Relaxed surfaces of Al7GaP8 (F-43m)

Miller indices refer to the conventional cell with roughly a = 10.9 Å. A slab's termination, or an adsorbate's site, needn't be the most stable one. Unless it was free, the lattice is the bulk crystal's, which may come from another functional.

A (110) slab (21 Al, 3 Ga and 24 P atoms), relaxed in r2SCAN+rVV10 with the first 16 atoms held:
48
Lattice="7.7231 0 0 0 10.9221 0 0 0 23.596" pbc="T T F"
P 0 1.365 10.834
P 3.862 1.367 10.832
Al 1.929 2.731 10.835
Al 5.794 2.731 10.835
P 0 6.828 10.836
P 3.862 6.826 10.834
Al 1.932 8.192 10.832
Al 5.791 8.192 10.832
Al 0 0.002 12.764
Ga 3.862 0 12.764
P 1.931 4.096 12.764
P 5.792 4.096 12.764
Al 0 5.459 12.764
Al 3.862 5.461 12.764
P 1.929 9.555 12.764
P 5.794 9.555 12.764
P 0 1.244 6.797
P 3.862 1.245 6.806
P 0 6.686 6.789
P 3.862 6.702 6.795
Al 1.929 2.365 7.39
Al 5.794 2.365 7.39
Al 1.926 7.817 7.384
Al 5.797 7.817 7.384
Al 0 0.037 8.829
Al 3.862 0.032 8.832
Ga 0 5.496 8.841
Al 3.862 5.503 8.828
P 1.931 4.127 8.908
P 5.792 4.127 8.908
P 1.929 9.582 8.902
P 5.794 9.582 8.902
P 0 1.396 14.69
P 3.862 1.398 14.693
P 0 6.86 14.685
P 3.862 6.86 14.69
Al 1.931 2.767 14.764
Al 5.792 2.767 14.764
Al 1.931 8.232 14.771
Al 5.792 8.232 14.771
Ga 0 5.095 16.197
Al 3.862 5.096 16.202
Al 0 10.555 16.208
Al 3.862 10.555 16.206
P 1.926 3.971 16.799
P 5.797 3.971 16.799
P 1.931 9.437 16.801
P 5.792 9.437 16.801

A (110) slab (21 Al, 3 Ga and 24 P atoms), relaxed in r2SCAN+rVV10:
48
Lattice="7.7231 0 0 0 10.9221 0 0 0 25.5275" pbc="T T F"
P 3.862 6.735 6.771
P 0 6.759 6.796
Al 1.942 7.758 7.408
Al 5.781 7.758 7.408
P 1.929 4.035 8.684
P 5.794 4.035 8.684
Al 0 5.359 8.771
Al 3.862 5.355 8.763
P 1.936 9.642 8.862
P 5.787 9.642 8.862
Al 0 10.812 9.349
Ga 3.862 10.808 9.37
Al 1.926 2.99 10.717
Al 5.797 2.99 10.717
P 0 6.856 10.753
P 3.862 6.859 10.75
P 0 1.561 10.883
P 3.862 1.567 10.891
Al 1.931 8.193 10.883
Al 5.793 8.193 10.883
Al 0 0.122 12.764
Al 3.862 0.113 12.764
P 1.933 4.203 12.764
P 5.79 4.203 12.764
Ga 0 5.58 12.764
Al 3.862 5.584 12.764
P 1.929 9.652 12.764
P 5.795 9.652 12.764
P 0 1.561 14.645
P 3.862 1.567 14.637
Al 1.931 8.193 14.644
Al 5.793 8.193 14.644
Al 1.926 2.99 14.81
Al 5.797 2.99 14.81
P 0 6.856 14.775
P 3.862 6.859 14.777
Al 0 10.812 16.178
Ga 3.862 10.808 16.157
P 1.936 9.642 16.666
P 5.787 9.642 16.666
P 1.929 4.035 16.844
P 5.794 4.035 16.844
Al 0 5.359 16.757
Al 3.862 5.355 16.764
Al 1.942 7.758 18.12
Al 5.781 7.758 18.12
P 0 6.759 18.732
P 3.862 6.735 18.757

A (210) slab (35 Al, 5 Ga and 40 P atoms), relaxed in r2SCAN+rVV10 with the first 36 atoms held:
80
Lattice="10.9221 0 0 -5.4611 12.2113 0 0 0 27.3684" pbc="T T F"
Al -0.002 1.221 11.242
Al 5.463 1.221 11.242
Al -2.731 7.328 11.24
Al 2.731 7.326 11.244
P -1.367 5.496 11.855
P 4.096 5.495 11.852
P -4.094 11.603 11.852
P 1.365 11.601 11.853
Al 2.731 3.665 12.464
Al 8.192 3.662 12.462
Al 0 9.769 12.463
Ga 5.461 9.769 12.463
P 4.094 1.831 13.072
P 9.557 1.832 13.074
P 1.365 7.937 13.074
P 6.828 7.935 13.074
Al 2.731 -0.001 13.686
Al 8.192 0.001 13.682
Al 0.002 6.106 13.684
Al 5.459 6.106 13.684
P 1.365 4.274 14.295
P 6.828 4.276 14.294
P -1.365 10.38 14.295
P 4.094 10.38 14.297
Al 0 2.442 14.905
Ga 5.461 2.442 14.905
Al -2.731 8.55 14.906
Al 2.731 8.546 14.904
P 1.365 0.611 15.516
P 6.828 0.609 15.517
P -1.367 6.716 15.514
P 4.096 6.716 15.516
Al 2.731 4.885 16.125
Al 8.192 4.884 16.128
Al -0.002 10.99 16.126
Al 5.463 10.99 16.126
P 3.602 8.394 7.332
P 4.289 4.341 8.011
P 1.97 9.85 7.951
P -3.837 10.251 8.03
Al 3.071 6.286 8.113
Al 5.542 11.676 8.557
Al 5.514 8.539 8.853
Al 3.244 2.642 9.166
Al 0.413 8.656 9.163
P 4.292 0.609 9.276
Al 8.805 3.11 9.349
P 6.976 6.754 9.292
P 9.376 0.74 9.422
P 1.189 6.507 9.44
Al 5.533 5.052 9.935
Ga -0.172 4.667 10.012
Al 2.657 10.89 9.995
Al -2.648 11.121 9.959
P 1.397 3.001 10.595
P 6.832 3.115 10.588
P -1.346 9.204 10.602
P 4.135 9.193 10.685
P 4.07 3.073 16.597
P 9.464 2.915 16.778
P -3.992 9.15 16.826
P 1.436 9.237 16.823
Ga 0.288 7.288 16.94
Al 2.789 1.301 17.34
Al 8.018 0.997 17.494
Al 5.602 7.144 17.461
P 1.282 5.553 17.974
Al 0.329 3.453 18.137
P 6.895 5.274 18.085
P 4.234 11.591 18.092
P -0.933 11.984 18.07
Al 3.29 9.484 18.301
Al 5.389 3.401 18.495
Al -3.141 10.831 18.457
P 6.156 1.128 19.02
P 1.87 2.269 19.345
Al 3.162 5.779 19.328
P 4.328 7.773 19.415
P 3.533 3.643 20.131
Ga -4.895 12.001 20.146

A (110) slab (35 Al, 5 Ga and 40 P atoms), relaxed in r2SCAN+rVV10 with the first 32 atoms held:
80
Lattice="7.7231 0 0 0 10.9221 0 0 0 31.3191" pbc="T T F"
Al 0 0.002 12.764
Ga 3.862 0 12.764
P 1.931 4.096 12.764
P 5.792 4.096 12.764
Al 0 5.459 12.764
Al 3.862 5.461 12.764
P 1.929 9.555 12.764
P 5.794 9.555 12.764
P 0 1.365 14.695
P 3.862 1.367 14.697
Al 1.929 2.731 14.694
Al 5.794 2.731 14.694
P 0 6.828 14.693
P 3.862 6.826 14.695
Al 1.932 8.192 14.697
Al 5.791 8.192 14.697
Al 0 0 16.626
P 1.933 4.094 16.626
P 5.79 4.094 16.626
Ga 0 5.461 16.626
Al 3.862 5.463 16.626
P 1.931 9.557 16.626
P 5.792 9.557 16.626
Al 3.862 10.92 16.626
P 0 1.365 18.557
P 3.862 1.367 18.555
Al 1.929 2.731 18.558
Al 5.794 2.731 18.558
P 0 6.828 18.559
P 3.862 6.826 18.557
Al 1.932 8.192 18.555
Al 5.791 8.192 18.555
P 0 1.231 6.779
P 3.862 1.243 6.794
P 0 6.672 6.777
P 3.862 6.688 6.779
Al 1.924 2.35 7.39
Al 5.799 2.35 7.39
Al 1.927 7.796 7.383
Al 5.796 7.796 7.383
Al 0 0.014 8.804
Al 3.862 0.011 8.809
Ga 0 5.478 8.827
Al 3.862 5.48 8.807
P 1.931 4.109 8.912
P 5.792 4.109 8.912
P 1.93 9.563 8.9
P 5.793 9.563 8.9
P 0 1.34 10.806
P 3.862 1.338 10.808
Al 1.93 2.719 10.849
Al 5.793 2.719 10.849
P 0 6.812 10.819
P 3.862 6.803 10.808
Al 1.934 8.186 10.846
Al 5.789 8.186 10.846
P 1.931 4.074 20.512
P 5.792 4.074 20.512
Al 0 5.451 20.471
Al 3.862 5.454 20.473
P 1.929 9.533 20.512
P 5.794 9.533 20.512
Al 0 10.916 20.474
Ga 3.862 10.911 20.47
P 0 1.378 22.412
P 3.862 1.38 22.412
P 0 6.843 22.405
P 3.862 6.843 22.412
Al 1.931 2.746 22.507
Al 5.793 2.746 22.507
Al 1.931 8.212 22.516
Al 5.792 8.212 22.516
Ga 0 5.08 23.919
Al 3.862 5.079 23.925
Al 0 10.538 23.932
Al 3.862 10.541 23.933
P 1.926 3.962 24.535
P 5.798 3.962 24.535
P 1.932 9.427 24.539
P 5.792 9.427 24.539
